Relaxed structures from a DFT study of the ligand transfer F* + TiCl4 → Cl* + TiFCl3, which hands Cl to a top La atom (originally bonded to 9 F) on LaF3(0001)

They can include metastable forms and reference structures, such as a clean host or a free molecule. Learned potentials proposed many of the starting structures, and made any amorphous part.

A slab (Cl4F81La27Ti), relaxed in r2SCAN+rVV10 with the first 24 atoms held:
113
Lattice="12.3864 0 0 6.1932 10.727 0 0 0 27.5" pbc="T T F"
F 9.851 0.834 6.003
F 6.738 0.966 6.004
F 1.99 1.778 6.003
F 3.66 4.408 6.004
F 12.938 4.535 6
F 8.18 5.353 6.004
F 9.845 7.982 6
F 6.738 8.114 6.003
F 14.376 8.937 6
F 10.323 3.577 6.57
F 16.513 7.152 6.57
F 10.322 10.725 6.57
F 0 0 7.025
F 6.193 3.575 7.03
F 12.386 7.151 7.018
La 8.314 2.275 7.205
La 4.007 2.389 7.205
La 12.455 2.486 7.204
La 14.505 5.848 7.205
La 10.198 5.968 7.205
La 6.259 6.062 7.205
La 8.312 9.424 7.204
La 16.392 9.543 7.204
La 12.455 9.638 7.205
F 2.064 3.576 8.018
F 8.256 7.152 8.02
F 14.452 10.724 8.018
F 2.28 0.904 8.405
F 5.838 1.146 8.428
F 10.462 1.522 8.409
F 8.476 4.481 8.412
F 12.029 4.72 8.411
F 4.267 5.1 8.409
F 14.668 8.058 8.405
F 5.839 8.301 8.406
F 10.459 8.673 8.405
F 8.1 2.145 9.605
F 12.66 2.349 9.605
F 3.996 2.641 9.606
F 14.28 5.739 9.603
F 6.472 5.938 9.605
F 10.213 6.216 9.604
F 8.094 9.317 9.617
F 12.663 9.492 9.61
F 16.407 9.789 9.607
F 4.142 0.008 10.349
F 4.129 7.148 10.344
F 10.313 3.572 10.368
La 2.116 1.208 10.831
La 10.287 1.22 10.838
La 12.368 4.722 10.84
La 4.09 4.797 10.828
La 8.295 4.782 10.839
La 6.177 8.294 10.833
La 14.495 8.347 10.827
La 10.296 8.381 10.833
La 6.193 1.15 10.874
F 6.184 3.576 10.926
F 12.386 7.151 10.972
F 6.2 10.722 10.977
F 14.445 3.578 11.267
F 8.26 7.161 11.275
F 14.45 10.713 11.285
F 4.217 2.092 12.069
F 12.097 2.459 12.059
F 8.414 2.577 12.057
F 10.393 5.674 12.056
F 5.898 6.017 12.06
F 14.664 6.167 12.051
F 16.583 9.241 12.063
F 12.089 9.627 12.071
F 8.527 9.778 12.081
F 10.191 0.895 13.245
F 8.052 5.017 13.246
F 6.529 8.384 13.234
F 1.888 1.486 13.255
F 3.966 4.464 13.253
F 12.689 4.829 13.265
F 10.261 8.054 13.261
F 14.222 8.537 13.256
F 6.478 1.221 13.355
F 10.307 3.565 13.656
F 4.146 7.159 13.665
F 4.171 0.034 13.801
La 4.027 2.332 14.485
La 8.374 2.411 14.481
La 12.292 2.468 14.464
La 10.284 5.835 14.463
La 6.125 6.049 14.47
La 14.58 6.005 14.459
La 16.485 9.429 14.468
La 12.314 9.527 14.483
La 8.369 9.563 14.469
F 12.383 0 14.705
F 6.17 3.564 14.743
F 12.387 7.121 14.803
F 14.419 3.601 15.026
F 8.259 7.153 14.992
F 14.433 10.708 14.978
F 8.735 4.471 15.648
F 4.177 5.38 15.65
F 2.496 0.853 15.666
F 10.381 1.747 15.655
F 11.799 4.473 15.678
F 14.962 8.012 15.661
F 5.685 8.107 15.655
F 10.319 8.91 15.671
F 5.706 0.947 15.863
Cl 4.291 2.637 17.584
Cl 12.643 9.618 17.625
Cl 7.867 2.2 17.657
Ti 5.966 1.106 17.824
Cl 5.697 0.983 19.996

A slab (Cl4F81La27Ti), relaxed in r2SCAN+rVV10 with the first 24 atoms held:
113
Lattice="12.3864 0 0 6.1932 10.727 0 0 0 27.5" pbc="T T F"
F 9.851 0.834 6.003
F 6.738 0.966 6.004
F 1.99 1.778 6.003
F 3.66 4.408 6.004
F 12.938 4.535 6
F 8.18 5.353 6.004
F 9.845 7.982 6
F 6.738 8.114 6.003
F 14.376 8.937 6
F 10.323 3.577 6.57
F 16.513 7.152 6.57
F 10.322 10.725 6.57
F 0 0 7.025
F 6.193 3.575 7.03
F 12.386 7.151 7.018
La 8.314 2.275 7.205
La 4.007 2.389 7.205
La 12.455 2.486 7.204
La 14.505 5.848 7.205
La 10.198 5.968 7.205
La 6.259 6.062 7.205
La 8.312 9.424 7.204
La 16.392 9.543 7.204
La 12.455 9.638 7.205
F 14.447 3.584 7.999
F 8.265 7.149 7.999
F 14.447 10.724 8.002
F 2.24 0.888 8.41
F 5.839 1.168 8.43
F 10.488 1.509 8.4
F 8.473 4.468 8.431
F 12.013 4.733 8.422
F 4.282 5.096 8.418
F 14.66 8.042 8.405
F 5.847 8.334 8.398
F 10.477 8.664 8.432
F 8.194 2.09 9.611
F 12.656 2.432 9.611
F 3.89 2.605 9.594
F 14.297 5.728 9.617
F 6.499 6.046 9.597
F 10.196 6.198 9.625
F 8.164 9.261 9.617
F 12.663 9.519 9.607
F 16.345 9.751 9.594
F 4.126 0.029 10.419
F 4.157 7.127 10.409
F 6.181 3.577 10.503
F 10.291 3.57 10.517
F 6.205 10.709 10.669
La 2.084 1.229 10.839
La 6.216 1.171 10.846
La 10.299 1.181 10.81
La 4.09 4.756 10.829
La 6.209 8.299 10.81
La 14.51 8.344 10.82
La 12.364 4.733 10.86
La 8.251 4.801 10.85
F 12.391 7.167 10.908
La 10.286 8.384 10.853
F 14.426 10.696 11.239
F 14.432 3.598 11.279
F 8.294 7.155 11.261
F 4.374 2.25 12.047
F 16.662 9.278 12.046
F 12.134 2.31 12.07
F 8.137 2.671 12.088
F 5.976 5.781 12.058
F 10.457 5.785 12.112
F 14.644 6.209 12.08
F 12.037 9.594 12.067
F 8.435 9.8 12.102
F 9.799 0.868 13.115
F 6.741 8.067 13.14
F 2.066 1.696 13.227
F 3.936 4.512 13.274
F 12.706 4.753 13.285
F 8.168 5.114 13.307
F 14.256 8.634 13.273
F 6.436 1.128 13.379
F 10.222 8.173 13.573
F 10.312 3.449 13.66
F 4.246 7.21 13.682
F 18.487 10.669 13.771
F 4.016 0.086 13.875
La 12.255 9.558 14.447
La 8.365 2.32 14.473
La 4.098 2.386 14.475
La 12.425 2.392 14.488
La 10.317 5.722 14.495
La 14.643 6.025 14.47
La 6.205 6.083 14.47
La 8.151 9.533 14.513
La 16.424 9.554 14.46
F 6.216 3.57 14.626
F 12.399 7.097 14.712
F 2.11 3.655 15.07
F 14.343 10.689 15.076
F 8.351 7.115 15.195
F 10.501 1.297 15.488
F 5.966 8.485 15.499
F 1.497 0.818 15.602
F 8.776 4.285 15.693
F 11.781 4.363 15.711
F 4.304 5.411 15.658
F 15.105 7.971 15.673
F 5.658 0.847 15.861
F 10.013 9.826 16.2
Cl 12.487 8.975 17.298
Cl 3.572 2.067 17.367
Ti 4.851 0.111 17.625
Cl 6.435 1.139 18.784
Cl 9.808 9.995 19.225

A slab (Cl4F81La27Ti), relaxed in r2SCAN+rVV10 with the first 24 atoms held:
113
Lattice="12.3864 0 0 6.1932 10.727 0 0 0 27.5" pbc="T T F"
F 9.851 0.834 6.003
F 6.738 0.966 6.004
F 1.99 1.778 6.003
F 3.66 4.408 6.004
F 12.938 4.535 6
F 8.18 5.353 6.004
F 9.845 7.982 6
F 6.738 8.114 6.003
F 14.376 8.937 6
F 10.323 3.577 6.57
F 16.513 7.152 6.57
F 10.322 10.725 6.57
F 0 0 7.025
F 6.193 3.575 7.03
F 12.386 7.151 7.018
La 8.314 2.275 7.205
La 4.007 2.389 7.205
La 12.455 2.486 7.204
La 14.505 5.848 7.205
La 10.198 5.968 7.205
La 6.259 6.062 7.205
La 8.312 9.424 7.204
La 16.392 9.543 7.204
La 12.455 9.638 7.205
F 8.256 0.001 8.018
F 2.069 3.577 8.016
F 8.256 7.148 8.016
F 2.277 0.903 8.428
F 5.834 1.145 8.409
F 10.466 1.522 8.412
F 8.482 4.478 8.414
F 12.034 4.73 8.407
F 4.268 5.102 8.408
F 14.657 8.058 8.405
F 5.837 8.302 8.409
F 10.467 8.669 8.405
F 8.094 2.155 9.605
F 12.676 2.376 9.605
F 4.02 2.643 9.61
F 14.29 5.734 9.608
F 6.472 5.926 9.601
F 10.209 6.212 9.606
F 8.108 9.284 9.606
F 12.658 9.51 9.618
F 16.383 9.785 9.605
F 4.132 7.154 10.346
F 4.113 0.007 10.354
F 10.33 3.569 10.372
La 6.173 1.149 10.833
La 10.288 1.216 10.84
La 12.382 4.722 10.837
La 4.101 4.803 10.827
La 8.306 4.776 10.84
La 6.19 8.294 10.828
La 10.281 8.378 10.831
La 14.501 8.355 10.833
La 2.1 1.215 10.876
F 6.196 10.72 10.903
F 6.193 3.575 10.958
F 12.388 7.16 10.96
F 2.076 3.583 11.292
F 8.259 7.145 11.272
F 14.44 10.724 11.281
F 5.908 6.037 12.048
F 4.203 2.083 12.072
F 12.14 2.415 12.058
F 8.463 2.591 12.057
F 10.407 5.675 12.059
F 14.667 6.17 12.062
F 16.62 9.255 12.061
F 12.041 9.639 12.081
F 8.455 9.762 12.072
F 10.2 0.889 13.247
F 12.711 4.8 13.245
F 14.251 8.617 13.237
F 6.478 1.272 13.262
F 4.071 4.475 13.255
F 8.058 5.007 13.264
F 10.149 8.044 13.256
F 6.539 8.351 13.254
F 1.9 1.434 13.355
F 10.338 3.568 13.655
F 16.501 7.163 13.662
F 4.075 0.021 13.801
La 4.167 2.327 14.484
La 8.385 2.409 14.463
La 12.306 2.475 14.483
La 10.294 5.836 14.464
La 6.091 6.049 14.455
La 14.558 5.989 14.468
La 16.473 9.431 14.471
La 8.353 9.472 14.49
La 12.306 9.622 14.469
F 12.389 7.152 14.704
F 6.216 10.715 14.733
F 6.219 3.591 14.789
F 8.256 -0.001 15.003
F 2.089 3.575 14.984
F 8.25 7.11 15.034
F 10.343 1.754 15.649
F 5.644 8.081 15.649
F 5.701 0.909 15.672
F 8.802 4.404 15.677
F 11.873 4.545 15.656
F 4.164 5.378 15.659
F 14.917 8.019 15.658
F 10.4 8.888 15.666
F 2.513 0.899 15.864
Cl 3.93 2.569 17.625
Cl 7.967 9.558 17.595
Cl 12.736 2.149 17.652
Ti 2.248 1.05 17.828
Cl 2.477 0.893 20.002

A slab (Cl4F81La27Ti), relaxed in r2SCAN+rVV10 with the first 24 atoms held:
113
Lattice="12.3864 0 0 6.1932 10.727 0 0 0 27.5" pbc="T T F"
F 9.851 0.834 6.003
F 6.738 0.966 6.004
F 1.99 1.778 6.003
F 3.66 4.408 6.004
F 12.938 4.535 6
F 8.18 5.353 6.004
F 9.845 7.982 6
F 6.738 8.114 6.003
F 14.376 8.937 6
F 10.323 3.577 6.57
F 16.513 7.152 6.57
F 10.322 10.725 6.57
F 0 0 7.025
F 6.193 3.575 7.03
F 12.386 7.151 7.018
La 8.314 2.275 7.205
La 4.007 2.389 7.205
La 12.455 2.486 7.204
La 14.505 5.848 7.205
La 10.198 5.968 7.205
La 6.259 6.062 7.205
La 8.312 9.424 7.204
La 16.392 9.543 7.204
La 12.455 9.638 7.205
F 2.064 3.576 8.018
F 8.256 7.152 8.02
F 14.452 10.724 8.018
F 2.28 0.904 8.405
F 5.838 1.147 8.428
F 10.462 1.522 8.409
F 8.476 4.481 8.413
F 12.029 4.72 8.411
F 4.267 5.1 8.409
F 14.668 8.058 8.405
F 5.839 8.301 8.406
F 10.459 8.673 8.405
F 8.1 2.145 9.606
F 12.66 2.35 9.605
F 3.996 2.641 9.606
F 14.28 5.739 9.603
F 6.472 5.938 9.605
F 10.213 6.216 9.604
F 8.094 9.317 9.617
F 12.663 9.492 9.61
F 16.407 9.789 9.607
F 4.142 0.008 10.35
F 4.129 7.148 10.344
F 10.313 3.572 10.368
La 2.116 1.208 10.831
La 10.286 1.22 10.838
La 12.368 4.722 10.84
La 4.09 4.797 10.828
La 8.295 4.782 10.839
La 6.177 8.294 10.833
La 14.495 8.347 10.827
La 10.296 8.381 10.832
La 6.193 1.15 10.875
F 6.184 3.576 10.925
F 12.386 7.151 10.971
F 6.2 10.722 10.976
F 14.445 3.578 11.267
F 8.26 7.161 11.274
F 14.45 10.713 11.285
F 4.217 2.092 12.069
F 12.097 2.459 12.059
F 8.414 2.577 12.057
F 10.393 5.674 12.056
F 5.898 6.017 12.061
F 14.664 6.167 12.051
F 16.584 9.241 12.063
F 12.089 9.627 12.071
F 8.526 9.778 12.081
F 10.19 0.894 13.245
F 8.053 5.018 13.246
F 6.529 8.383 13.234
F 1.888 1.486 13.255
F 3.967 4.464 13.253
F 12.69 4.829 13.264
F 10.26 8.054 13.261
F 14.222 8.537 13.256
F 6.478 1.221 13.355
F 10.307 3.565 13.656
F 4.145 7.16 13.665
F 4.171 0.034 13.801
La 4.027 2.332 14.485
La 8.374 2.411 14.481
La 12.292 2.468 14.464
La 10.284 5.835 14.463
La 6.125 6.05 14.47
La 14.58 6.004 14.459
La 16.485 9.429 14.468
La 12.315 9.527 14.483
La 8.37 9.563 14.469
F 12.383 0 14.704
F 6.171 3.564 14.742
F 12.387 7.121 14.801
F 14.419 3.601 15.027
F 8.259 7.153 14.994
F 14.433 10.708 14.979
F 8.736 4.471 15.648
F 4.177 5.381 15.65
F 2.496 0.852 15.666
F 10.381 1.747 15.656
F 11.799 4.474 15.678
F 14.96 8.012 15.66
F 5.684 8.107 15.655
F 10.32 8.91 15.671
F 5.706 0.947 15.864
Cl 4.289 2.638 17.583
Cl 12.642 9.62 17.627
Cl 7.867 2.201 17.656
Ti 5.966 1.107 17.825
Cl 5.697 0.988 19.997

A slab (Cl4F81La27Ti), relaxed in r2SCAN+rVV10 with the first 24 atoms held:
113
Lattice="12.3864 0 0 6.1932 10.727 0 0 0 27.5" pbc="T T F"
F 9.851 0.834 6.003
F 6.738 0.966 6.004
F 1.99 1.778 6.003
F 3.66 4.408 6.004
F 12.938 4.535 6
F 8.18 5.353 6.004
F 9.845 7.982 6
F 6.738 8.114 6.003
F 14.376 8.937 6
F 10.323 3.577 6.57
F 16.513 7.152 6.57
F 10.322 10.725 6.57
F 0 0 7.025
F 6.193 3.575 7.03
F 12.386 7.151 7.018
La 8.314 2.275 7.205
La 4.007 2.389 7.205
La 12.455 2.486 7.204
La 14.505 5.848 7.205
La 10.198 5.968 7.205
La 6.259 6.062 7.205
La 8.312 9.424 7.204
La 16.392 9.543 7.204
La 12.455 9.638 7.205
F 8.259 0.002 8.019
F 2.067 3.574 8.021
F 8.252 7.152 8.019
F 2.284 0.906 8.41
F 5.835 1.145 8.41
F 10.459 1.534 8.413
F 8.478 4.482 8.41
F 12.032 4.724 8.41
F 4.266 5.098 8.408
F 14.667 8.058 8.405
F 5.834 8.293 8.406
F 10.46 8.67 8.427
F 8.085 2.169 9.605
F 12.665 2.351 9.605
F 4.024 2.638 9.617
F 14.287 5.733 9.604
F 6.467 5.919 9.605
F 10.201 6.218 9.605
F 8.081 9.314 9.608
F 12.673 9.511 9.605
F 16.412 9.797 9.598
F 16.513 7.151 10.344
F 10.322 10.713 10.345
F 10.324 3.585 10.373
La 6.179 1.14 10.837
La 2.11 1.193 10.839
La 10.293 1.228 10.842
La 12.383 4.726 10.836
La 4.097 4.805 10.836
La 8.294 4.778 10.834
La 6.177 8.302 10.827
La 14.494 8.358 10.827
F 12.39 7.156 10.95
La 10.289 8.369 10.876
F 0 -0.001 10.977
F 6.183 3.57 10.988
F 8.26 0.001 11.269
F 2.073 3.569 11.282
F 8.25 7.155 11.29
F 16.576 9.249 12.039
F 4.192 2.028 12.08
F 12.116 2.469 12.057
F 8.467 2.581 12.056
F 10.395 5.729 12.051
F 5.918 6.052 12.058
F 14.651 6.168 12.057
F 12.093 9.618 12.065
F 8.493 9.737 12.066
F 4.039 4.454 13.239
F 8.05 4.981 13.247
F 6.46 8.47 13.249
F 14.256 8.603 13.249
F 10.246 0.903 13.261
F 6.509 1.232 13.27
F 1.836 1.369 13.274
F 12.678 4.841 13.252
F 10.241 8.095 13.378
F 10.323 3.587 13.634
F 4.129 7.129 13.643
F 10.326 10.67 13.798
La 10.297 5.835 14.444
La 16.498 9.4 14.446
La 4.106 2.263 14.476
La 8.377 2.437 14.465
La 12.292 2.481 14.467
La 6.107 6.027 14.467
La 14.563 5.988 14.468
La 8.275 9.606 14.49
La 12.391 9.64 14.491
F 12.354 0.025 14.817
F 6.198 3.575 14.777
F 12.377 7.17 14.761
F 8.264 7.162 14.931
F 8.299 0.02 14.983
F 14.444 3.579 14.966
F 5.646 8.048 15.641
F 14.984 7.997 15.637
F 2.585 0.905 15.688
F 5.66 0.95 15.686
F 10.352 1.862 15.675
F 8.753 4.46 15.659
F 11.856 4.517 15.662
F 4.162 5.34 15.655
F 10.332 8.978 15.933
Cl 12.628 9.146 17.492
Cl 8.042 9.18 17.519
Ti 10.335 9.264 17.869
Cl 4.169 0.446 18.909
Cl 10.336 7.637 19.318

A slab (Cl4F81La27Ti), relaxed in r2SCAN+rVV10 with the first 24 atoms held:
113
Lattice="12.3864 0 0 6.1932 10.727 0 0 0 27.5" pbc="T T F"
F 9.851 0.834 6.003
F 6.738 0.966 6.004
F 1.99 1.778 6.003
F 3.66 4.408 6.004
F 12.938 4.535 6
F 8.18 5.353 6.004
F 9.845 7.982 6
F 6.738 8.114 6.003
F 14.376 8.937 6
F 10.323 3.577 6.57
F 16.513 7.152 6.57
F 10.322 10.725 6.57
F 0 0 7.025
F 6.193 3.575 7.03
F 12.386 7.151 7.018
La 8.314 2.275 7.205
La 4.007 2.389 7.205
La 12.455 2.486 7.204
La 14.505 5.848 7.205
La 10.198 5.968 7.205
La 6.259 6.062 7.205
La 8.312 9.424 7.204
La 16.392 9.543 7.204
La 12.455 9.638 7.205
F 8.261 0.002 8.006
F 14.45 3.577 8.006
F 8.255 7.148 8.006
F 2.273 0.896 8.427
F 5.832 1.157 8.429
F 10.473 1.528 8.417
F 8.474 4.469 8.418
F 12.024 4.732 8.415
F 4.277 5.102 8.41
F 14.661 8.049 8.407
F 5.829 8.305 8.409
F 10.474 8.668 8.426
F 8.112 2.128 9.607
F 12.681 2.386 9.607
F 3.976 2.643 9.598
F 14.303 5.709 9.604
F 6.484 5.956 9.605
F 10.172 6.213 9.607
F 8.109 9.272 9.597
F 12.688 9.539 9.597
F 16.371 9.789 9.604
F 4.128 -0.001 10.383
F 10.322 3.576 10.41
F 4.128 7.152 10.366
La 10.286 1.214 10.841
La 12.386 4.726 10.841
La 4.091 4.797 10.83
La 8.294 4.787 10.841
La 6.187 8.296 10.83
La 14.495 8.362 10.83
La 6.189 1.143 10.859
La 2.108 1.212 10.858
F 6.19 3.573 10.887
F 12.386 7.154 10.884
La 10.283 8.37 10.859
F 6.196 10.726 10.886
F 8.257 0 11.317
F 2.065 3.575 11.316
F 8.257 7.152 11.316
F 4.215 2.132 12.039
F 12.127 9.584 12.037
F 8.431 9.735 12.037
F 12.148 2.418 12.057
F 8.406 2.573 12.057
F 10.413 5.737 12.057
F 5.922 6.009 12.056
F 14.629 6.169 12.054
F 16.606 9.274 12.055
F 4.021 4.494 13.245
F 6.481 8.39 13.246
F 14.266 8.569 13.246
F 10.228 0.911 13.259
F 12.677 4.824 13.258
F 8.063 4.992 13.258
F 6.454 1.245 13.355
F 1.886 1.389 13.355
F 10.239 8.091 13.357
F 4.129 -0.001 13.645
F 10.321 3.576 13.604
F 4.13 7.149 13.647
La 4.111 2.336 14.456
La 8.393 2.426 14.46
La 12.28 2.478 14.46
La 10.292 5.82 14.46
La 6.107 6.043 14.472
La 14.569 5.991 14.469
La 16.485 9.414 14.472
La 8.308 9.544 14.455
La 12.354 9.574 14.455
F 12.388 0.021 14.771
F 6.21 3.562 14.768
F 12.367 7.142 14.769
F 8.255 0.02 14.965
F 14.433 3.561 14.967
F 8.278 7.144 14.967
F 4.165 5.364 15.639
F 14.955 8.01 15.639
F 5.655 8.072 15.641
F 10.357 1.812 15.663
F 8.774 4.427 15.662
F 11.831 4.488 15.663
F 2.822 0.743 15.768
F 5.425 0.76 15.771
F 10.332 9.226 15.774
Ti 10.324 10.724 17.319
Cl 4.123 2.371 17.542
Cl 8.265 9.54 17.54
Cl 12.39 9.542 17.531
Cl 10.332 10.72 19.525

A slab (ClF80La27), relaxed in r2SCAN+rVV10 with the first 24 atoms held:
108
Lattice="12.3864 0 0 6.1932 10.727 0 0 0 27.5" pbc="T T F"
F 9.851 0.834 6.003
F 6.738 0.966 6.004
F 1.99 1.778 6.003
F 3.66 4.408 6.004
F 12.938 4.535 6
F 8.18 5.353 6.004
F 9.845 7.982 6
F 6.738 8.114 6.003
F 14.376 8.937 6
F 10.323 3.577 6.57
F 16.513 7.152 6.57
F 10.322 10.725 6.57
F 0 0 7.025
F 6.193 3.575 7.03
F 12.386 7.151 7.018
La 8.314 2.275 7.205
La 4.007 2.389 7.205
La 12.455 2.486 7.204
La 14.505 5.848 7.205
La 10.198 5.968 7.205
La 6.259 6.062 7.205
La 8.312 9.424 7.204
La 16.392 9.543 7.204
La 12.455 9.638 7.205
F 14.445 3.572 8.005
F 8.255 7.158 8.01
F 14.458 10.725 8.011
F 2.276 0.901 8.411
F 5.839 1.169 8.407
F 10.474 1.516 8.415
F 8.454 4.476 8.398
F 12.031 4.729 8.41
F 4.283 5.081 8.423
F 14.661 8.051 8.417
F 5.829 8.309 8.407
F 10.466 8.678 8.418
F 8.138 2.133 9.606
F 12.664 2.361 9.62
F 3.955 2.615 9.617
F 14.327 5.684 9.604
F 6.474 5.989 9.607
F 10.161 6.2 9.585
F 8.09 9.329 9.612
F 12.677 9.565 9.598
F 16.409 9.777 9.63
F 4.145 0.004 10.406
F 10.316 3.59 10.375
F 16.5 7.13 10.39
La 2.113 1.2 10.845
La 6.203 1.157 10.828
La 10.283 1.237 10.843
F 6.192 3.584 10.757
La 12.385 4.728 10.827
La 8.29 4.803 10.808
F 12.392 7.151 10.753
La 6.17 8.295 10.833
La 10.288 8.362 10.841
La 14.485 8.365 10.839
La 4.081 4.772 10.862
F 12.377 0.003 10.977
F 8.249 7.179 11.229
F 14.429 3.562 11.305
F 14.477 10.72 11.253
F 10.481 5.762 12.028
F 4.289 2.179 12.09
F 12.054 2.463 12.081
F 8.389 2.656 12.076
F 5.881 5.961 12.087
F 14.566 6.206 12.065
F 16.617 9.178 12.113
F 12.127 9.487 12.056
F 8.477 9.775 12.075
F 6.686 1.006 13.174
F 8.186 5.313 13.157
F 10.142 0.874 13.281
F 1.866 1.455 13.276
F 3.764 4.492 13.298
F 12.628 4.817 13.282
F 10.165 8.089 13.295
F 6.575 8.326 13.268
F 14.296 8.578 13.3
F 4.179 0.079 13.691
F 10.218 3.577 13.697
F 4.169 7.034 13.823
F 6.203 3.593 14.164
La 10.265 5.855 14.435
La 8.285 2.321 14.492
La 4.039 2.369 14.513
La 12.218 2.466 14.471
La 14.49 5.979 14.459
La 6.305 6.064 14.485
La 16.491 9.351 14.505
La 8.409 9.624 14.474
La 12.332 9.657 14.459
F 12.369 0.002 14.742
F 12.357 7.171 14.721
F 14.293 3.575 15.034
F 8.344 7.24 15.131
F 14.488 10.647 15.123
F 8.415 4.508 15.538
F 5.877 1.195 15.556
F 2.582 0.878 15.71
F 10.307 1.821 15.71
F 11.723 4.512 15.697
F 14.943 7.928 15.716
F 5.717 8.093 15.693
F 10.426 9.091 15.708
Cl 4.321 4.906 16.285
